Relaxed structures: P4/nmm AcOBr(001) on C2/m Ga2O3(100)

2 cells of AcOBr(001) on 2 of Ga2O3(100), with [1-10] along [001]; the film is strained by +0.1% and −4.4% in the plane and +3.2% along its normal. The learned potential PET-MAD placed the film on the substrate, for up to three pairs of terminations. DFT then relaxed up to 6 Å on each side of the interface, with the rest of the substrate held and the rest of the film rigid, and the same atoms of each slab alone.

The interface (12 Ac, 12 Br, 32 Ga and 60 O atoms), relaxed in r2SCAN+rVV10:
116
Lattice="0 5.807 0 -6.0793 0 0 0 0 60.48" pbc="T T F"
O -4.562 1.219 7.516
O -1.522 1.219 7.516
O -4.56 4.522 7.534
O -1.52 4.522 7.534
Ga -3.042 5.777 7.793
Ga -0.002 5.777 7.793
Ga -4.56 2.866 8.394
Ga -1.52 2.866 8.394
O -3.04 2.854 9.455
O 0 2.854 9.455
O -3.04 5.8 9.684
O 0 5.8 9.684
Ga -4.559 5.769 10.698
Ga -1.52 5.769 10.698
Ga -3.042 2.958 11.404
Ga -0.002 2.958 11.404
O -4.561 4.153 11.539
O -1.522 4.153 11.539
O -4.561 1.573 11.608
O -1.521 1.573 11.608
O -3.04 2.749 13.428
O 0 2.749 13.428
O -3.04 0.141 13.516
O 0 0.141 13.516
Ga -4.559 1.353 13.595
Ga -1.52 1.353 13.595
Ga -3.04 4.341 14.403
Ga 0 4.341 14.403
O -4.559 4.299 15.442
O -1.52 4.299 15.442
O -4.559 1.485 15.526
O -1.52 1.485 15.526
Ga -3.04 1.442 16.565
Ga 0 1.442 16.565
Ga -4.559 4.431 17.372
Ga -1.52 4.431 17.372
O -3.04 3.035 17.54
O 0 3.035 17.54
O -3.04 5.643 17.452
O 0 5.643 17.452
O -4.559 4.206 19.369
O -1.52 4.206 19.369
O -4.559 1.599 19.457
O -1.52 1.599 19.457
Ga -3.04 2.811 19.537
Ga 0 2.811 19.537
Ga -4.559 5.799 20.345
Ga -1.52 5.799 20.345
O -3.04 5.756 21.383
O 0 5.756 21.383
O -3.04 2.943 21.467
O 0 2.943 21.467
Ga -4.559 2.9 22.506
Ga -1.52 2.9 22.506
Ga -3.04 0.081 23.314
Ga 0 0.081 23.314
O -4.559 1.293 23.394
O -1.52 1.293 23.394
O -4.559 4.492 23.482
O -1.52 4.492 23.482
O -6.077 5.666 25.303
O -3.042 5.666 25.303
O -6.076 3.083 25.375
O -3.043 3.084 25.375
Ga -4.56 4.283 25.494
Ga -1.52 4.279 25.491
Ga -6.07 1.469 26.22
Ga -3.05 1.469 26.219
O -1.52 1.436 27.22
O -4.559 1.437 27.253
O -4.56 4.385 27.444
O -1.52 4.385 27.433
Ga -3.036 4.372 28.495
Ga -0.005 4.372 28.495
Ga -1.52 1.461 29.097
Ga -4.561 1.461 29.161
O -3.031 0.206 29.379
O -0.009 0.205 29.38
O -3.032 2.719 29.354
O -0.009 2.721 29.356
Br -4.56 1.47 32.162
Br -1.52 4.37 32.171
Ac -4.559 4.373 33.749
Ac -1.52 1.469 33.758
O -6.076 0.02 35.039
O -3.043 0.02 35.039
O -6.076 2.918 35.039
O -3.043 2.918 35.039
Ac -4.559 1.469 36.33
Ac -1.52 4.373 36.318
Br -1.52 1.469 37.864
Br -4.559 4.373 37.864
Br -4.561 1.467 39.948
Br -1.521 4.37 39.948
Ac -1.524 1.467 41.49
Ac -4.564 4.37 41.49
O -3.042 0.014 42.775
O -0.003 0.017 42.778
O -3.043 2.92 42.778
O -0.002 2.917 42.775
Ac -4.561 1.467 44.063
Ac -1.521 4.371 44.063
Br -1.52 1.469 45.603
Br -4.559 4.373 45.603
Br -4.561 1.467 47.687
Br -1.521 4.37 47.687
Ac -1.526 1.469 49.192
Ac -4.566 4.372 49.192
O -6.074 0.018 50.479
O -3.038 0.02 50.475
O -6.078 2.923 50.475
O -3.035 2.922 50.479
Ac -4.56 1.47 51.741
Ac -1.52 4.373 51.741
Br -1.522 1.474 53.344
Br -4.562 4.378 53.344

The strained slab of P4/nmm AcOBr(001) alone (12 Ac, 12 Br and 12 O atoms), relaxed in r2SCAN+rVV10:
36
Lattice="0 5.807 0 -6.0793 0 0 0 0 34.56" pbc="T T F"
Br -4.567 1.461 6.639
Br -1.527 4.364 6.639
Ac -1.527 1.461 8.264
Ac -4.567 4.364 8.264
O -3.047 0.009 9.546
O -0.007 0.009 9.546
O -3.047 2.913 9.546
O -0.007 2.913 9.546
Ac -4.567 1.461 10.834
Ac -1.527 4.364 10.834
Br -1.527 1.46 12.37
Br -4.566 4.364 12.37
Br -4.567 1.458 14.454
Br -1.528 4.362 14.454
Ac -1.531 1.458 15.996
Ac -4.571 4.361 15.996
O -3.049 0.005 17.282
O -0.01 0.008 17.285
O -3.05 2.912 17.285
O -0.009 2.908 17.282
Ac -4.568 1.458 18.57
Ac -1.528 4.362 18.57
Br -1.527 1.46 20.11
Br -4.566 4.364 20.11
Br -4.567 1.458 22.194
Br -1.528 4.362 22.194
Ac -1.533 1.46 23.698
Ac -4.573 4.363 23.698
O -3.045 0.011 24.981
O -0.002 0.009 24.985
O -3.042 2.913 24.985
O -0.006 2.914 24.981
Ac -4.567 1.461 26.248
Ac -1.528 4.364 26.248
Br -1.53 1.466 27.851
Br -4.569 4.369 27.851
